Relaxed structures: Fm-3m TiN(100) on I41/amd TaBO4(110)

8 cells of TiN(100) on 3 of TaBO4(110), with [010] along [1-10]; the film is strained by +3.6% and −2.8% in the plane and +0.2% along its normal. The learned potential PET-MAD placed the film on the substrate, for up to three pairs of terminations. DFT then relaxed up to 6 Å on each side of the interface, with the rest of the substrate held and the rest of the film rigid, and the same atoms of each slab alone.

The interface (24 B, 48 N, 96 O, 24 Ta and 48 Ti atoms), relaxed in r2SCAN+rVV10:
240
Lattice="-7.4377 4.6516 0 -0.6449 -9.3033 0 0 0 43.2" pbc="T T F"
O -1.923 -8.261 6.669
O -1.613 -5.7 6.658
O -4.187 -3.609 6.669
O -3.877 -1.049 6.658
O -6.452 1.042 6.669
O -6.142 3.603 6.658
B -1.776 -6.979 7.396
B -4.04 -2.327 7.396
B -6.305 2.325 7.396
Ta -5.496 -4.651 7.652
Ta -0.323 -4.651 7.652
Ta -2.587 0 7.652
O -3.018 -7.254 8.283
O -0.546 -6.693 8.297
O -5.282 -2.603 8.283
O -2.81 -2.042 8.297
O -7.547 2.049 8.283
O -5.074 2.61 8.297
O -4.102 -5.023 9
O -6.894 -4.276 8.993
O -1.72 -4.276 8.993
O -6.367 -0.372 9
O -1.193 -0.372 9
O -3.985 0.375 8.993
Ta -4.363 -6.976 9.748
Ta -6.627 -2.324 9.748
Ta -1.454 -2.324 9.748
B -2.91 -4.65 9.784
B -5.174 0.002 9.784
B -0.001 0.001 9.784
O -0.792 -8.08 10.557
O -2.757 -5.876 10.551
O -3.057 -3.428 10.557
O -5.021 -1.224 10.551
O -5.321 1.224 10.557
O -7.285 3.428 10.551
O -5.344 -5.878 11.165
O -5.646 -3.426 11.162
O -0.473 -3.426 11.162
O -7.608 -1.226 11.165
O -2.434 -1.226 11.165
O -2.737 1.226 11.162
Ta -1.777 -6.977 11.95
B -5.496 -4.652 11.95
B -0.322 -4.652 11.95
Ta -4.041 -2.326 11.95
B -2.587 0 11.95
Ta -6.306 2.326 11.95
O -6.671 -5.05 12.735
O -1.498 -5.05 12.735
O -4.321 -4.253 12.735
O -3.762 -0.398 12.735
O -6.585 0.398 12.735
O -1.411 0.398 12.735
O -3.188 -6.579 13.358
O -7.803 -2.724 13.358
O -2.63 -2.724 13.358
O -5.453 -1.927 13.358
O -0.279 -1.927 13.358
O -4.894 1.927 13.358
Ta -2.909 -4.652 14.143
B -6.628 -2.326 14.143
B -1.455 -2.326 14.143
Ta -5.173 0 14.143
Ta 0 0 14.143
B -3.719 2.326 14.143
O -4.52 -5.746 14.928
O -6.472 -3.557 14.928
O -1.298 -3.557 14.928
O -6.784 -1.095 14.928
O -1.611 -1.095 14.928
O -3.563 1.095 14.928
O -1.621 -8.209 15.551
O -1.933 -5.746 15.551
O -3.885 -3.557 15.551
O -4.198 -1.095 15.551
O -6.149 1.095 15.551
O -6.462 3.557 15.551
B -1.777 -6.977 16.336
Ta -5.496 -4.652 16.336
Ta -0.322 -4.652 16.336
B -4.041 -2.326 16.336
Ta -2.587 0 16.336
B -6.306 2.326 16.336
O -2.952 -7.376 17.122
O -0.602 -6.579 17.122
O -5.217 -2.724 17.122
O -2.866 -1.927 17.122
O -7.481 1.928 17.122
O -5.13 2.724 17.122
O -4.085 -5.05 17.744
O -6.907 -4.253 17.744
O -1.734 -4.253 17.744
O -6.349 -0.398 17.744
O -1.175 -0.398 17.744
O -3.998 0.398 17.744
B -2.909 -4.652 18.529
Ta -6.628 -2.326 18.529
Ta -1.455 -2.326 18.529
B -5.173 0 18.529
B 0 0 18.529
Ta -3.719 2.326 18.529
O -0.809 -8.08 19.311
O -2.761 -5.887 19.306
O -3.065 -3.427 19.331
O -5.019 -1.224 19.334
O -5.323 1.237 19.303
O -7.276 3.429 19.313
O -0.483 -3.421 19.905
O -7.606 -1.227 19.896
O -5.33 -5.861 19.958
O -5.658 -3.405 19.973
O -2.428 -1.245 19.97
O -2.758 1.213 19.962
Ta -1.797 -6.981 20.704
B -0.325 -4.653 20.676
B -5.485 -4.629 20.748
B -2.602 -0.023 20.747
Ta -6.286 2.332 20.704
Ta -4.04 -2.327 20.772
O -6.594 0.422 21.448
O -1.48 -5.082 21.46
O -6.665 -5.034 21.547
O -1.42 0.379 21.541
O -4.341 -4.237 21.556
O -3.739 -0.416 21.562
O -7.822 -2.727 22.044
O -0.247 -1.939 22.071
O -3.128 -6.653 22.224
O -4.948 2 22.208
O -2.659 -2.693 22.275
O -5.418 -1.972 22.279
Ta -0.008 -0.003 22.846
Ta -2.842 -4.666 22.864
Ta -5.253 0.013 22.859
B -1.336 -2.405 22.968
B -6.747 -2.266 22.95
B -3.727 2.33 23.06
O -1.143 -3.674 23.599
O -6.948 -0.986 23.564
O -4.346 -5.706 23.82
O -6.824 -3.439 23.846
O -1.293 -1.21 23.84
O -3.756 1.077 23.834
Ti -7.664 -0.009 25.197
Ti -4.791 0.616 25.648
Ti -3.386 -5.179 25.653
N -1.449 -6.347 25.796
N -6.724 1.76 25.823
Ti -7.05 -2.885 25.934
Ti -1.203 -1.693 25.93
N -5.95 -1.144 25.947
N -0.061 0.035 25.902
Ti -6.239 -5.797 26.044
N -5.176 -4.043 25.962
N -2.314 -3.371 25.95
Ti -4.118 -2.281 26.036
N -3.017 -0.538 25.962
Ti -1.958 1.22 26.035
N -4.423 -6.935 26.086
N -2.549 -8.094 27.999
Ti -1.511 -6.278 27.994
N -3.325 -5.184 27.98
N -0.393 -4.61 27.974
Ti -2.15 -3.524 27.983
N -7.05 -2.872 27.974
N -4.116 -2.281 27.994
N -1.165 -1.702 27.979
Ti -6.055 -1.05 27.999
Ti -0.066 0.038 28.022
N -4.877 0.611 27.984
Ti -6.708 1.715 27.993
N -5.656 3.521 28.002
Ti -5.116 -4.086 28.052
Ti -3.076 -0.499 28.053
Ti -3.779 2.361 28.064
Ti -2.546 -8.112 30.087
N -1.477 -6.347 30.124
Ti -6.306 -5.762 30.087
Ti -3.355 -5.166 30.141
Ti -0.352 -4.633 30.141
N -2.234 -3.456 30.12
Ti -7.025 -2.889 30.089
Ti -4.133 -2.271 30.097
Ti -1.189 -1.686 30.095
N -5.975 -1.115 30.129
N -0.063 0.034 30.134
Ti -4.846 0.596 30.14
N -6.733 1.774 30.126
N -4.425 -6.935 30.16
N -5.192 -4.032 30.152
N -3.016 -0.542 30.153
Ti -1.477 -6.355 32.246
N -3.335 -5.194 32.217
N -0.384 -4.613 32.217
Ti -5.196 -4.03 32.246
Ti -2.246 -3.448 32.246
N -7.053 -2.868 32.217
N -4.103 -2.287 32.217
N -1.153 -1.705 32.217
Ti -5.965 -1.122 32.246
Ti -3.014 -0.541 32.246
Ti -0.064 0.041 32.246
N -4.872 0.62 32.217
N -1.921 1.202 32.217
Ti -6.733 1.785 32.246
Ti -3.783 2.366 32.246
N -5.64 3.528 32.217
N -1.475 -6.358 34.347
Ti -3.335 -5.196 34.325
Ti -0.384 -4.615 34.325
N -5.194 -4.032 34.347
N -2.243 -3.451 34.347
Ti -7.054 -2.87 34.325
Ti -4.103 -2.289 34.325
Ti -1.153 -1.708 34.325
N -5.962 -1.125 34.347
N -3.012 -0.544 34.347
N -0.062 0.038 34.347
Ti -4.872 0.618 34.325
Ti -1.921 1.2 34.325
N -6.731 1.782 34.347
N -3.78 2.364 34.347
Ti -5.64 3.526 34.325
Ti -1.473 -6.359 36.324
Ti -5.192 -4.034 36.324
Ti -2.241 -3.452 36.324
Ti -5.96 -1.126 36.324
Ti -3.01 -0.545 36.324
Ti -0.059 0.037 36.324
Ti -6.729 1.781 36.324
Ti -3.778 2.362 36.324
N -2.564 -8.102 36.507
N -6.282 -5.776 36.507
N -3.332 -5.195 36.507
N -0.382 -4.613 36.507
N -7.051 -2.869 36.507
N -4.101 -2.287 36.507
N -1.15 -1.706 36.507
N -4.869 0.62 36.507

The strained slab of Fm-3m TiN(100) alone (48 N and 48 Ti atoms), relaxed in r2SCAN+rVV10:
96
Lattice="-7.4377 4.6516 0 -0.6449 -9.3033 0 0 0 24" pbc="T T F"
N -0.712 -9.256 6.696
N -4.431 -6.93 6.696
N -1.48 -6.349 6.696
N -5.199 -4.023 6.696
N -2.249 -3.441 6.696
N -5.968 -1.116 6.696
N -3.017 -0.534 6.696
N -6.736 1.792 6.696
Ti -2.572 -8.093 6.868
Ti -6.29 -5.767 6.868
Ti -3.34 -5.186 6.868
Ti -0.39 -4.604 6.868
Ti -7.058 -2.86 6.868
Ti -4.108 -2.278 6.868
Ti -1.158 -1.697 6.868
Ti -4.877 0.629 6.868
N -2.571 -8.093 8.834
N -6.29 -5.767 8.834
N -3.34 -5.185 8.834
N -0.39 -4.604 8.834
N -7.059 -2.86 8.834
N -4.108 -2.278 8.834
N -1.158 -1.697 8.834
N -4.877 0.629 8.834
Ti -0.712 -9.256 8.885
Ti -4.431 -6.93 8.885
Ti -1.48 -6.348 8.885
Ti -5.199 -4.023 8.885
Ti -2.248 -3.442 8.885
Ti -5.969 -1.114 8.885
Ti -3.018 -0.534 8.885
Ti -6.736 1.792 8.885
Ti -2.57 -8.093 10.928
Ti -6.29 -5.767 10.928
Ti -3.34 -5.185 10.928
Ti -0.389 -4.604 10.928
Ti -7.058 -2.86 10.928
Ti -4.108 -2.279 10.928
Ti -1.158 -1.696 10.928
Ti -4.876 0.628 10.928
N -0.712 -9.256 10.978
N -4.43 -6.93 10.979
N -1.48 -6.348 10.978
N -5.199 -4.023 10.979
N -2.248 -3.441 10.979
N -5.968 -1.115 10.979
N -3.017 -0.534 10.979
N -6.736 1.792 10.979
N -2.57 -8.094 13.044
N -6.289 -5.768 13.044
N -3.339 -5.186 13.044
N -0.388 -4.605 13.044
N -7.058 -2.861 13.044
N -4.107 -2.279 13.044
N -1.157 -1.698 13.044
N -4.876 0.628 13.044
Ti -0.713 -9.255 13.073
Ti -4.432 -6.929 13.073
Ti -1.481 -6.348 13.073
Ti -5.2 -4.022 13.073
Ti -2.25 -3.44 13.073
Ti -5.969 -1.115 13.073
Ti -3.018 -0.533 13.073
Ti -6.737 1.793 13.073
N -0.711 -9.258 15.174
Ti -2.57 -8.096 15.152
N -4.429 -6.932 15.174
N -1.479 -6.351 15.174
Ti -6.289 -5.77 15.152
Ti -3.339 -5.189 15.152
Ti -0.388 -4.607 15.152
N -5.198 -4.025 15.174
N -2.248 -3.443 15.174
Ti -7.058 -2.863 15.152
Ti -4.107 -2.281 15.152
Ti -1.157 -1.7 15.152
N -5.966 -1.117 15.174
N -3.016 -0.536 15.174
Ti -4.876 0.626 15.152
N -6.735 1.79 15.174
Ti -0.708 -9.259 17.151
Ti -4.427 -6.933 17.151
Ti -1.477 -6.352 17.151
Ti -5.196 -4.026 17.151
Ti -2.245 -3.444 17.151
Ti -5.964 -1.119 17.151
Ti -3.014 -0.537 17.151
Ti -6.733 1.789 17.151
N -2.568 -8.094 17.334
N -6.287 -5.768 17.334
N -3.336 -5.187 17.334
N -0.386 -4.606 17.334
N -7.055 -2.861 17.334
N -4.105 -2.28 17.334
N -1.154 -1.698 17.334
N -4.873 0.628 17.334
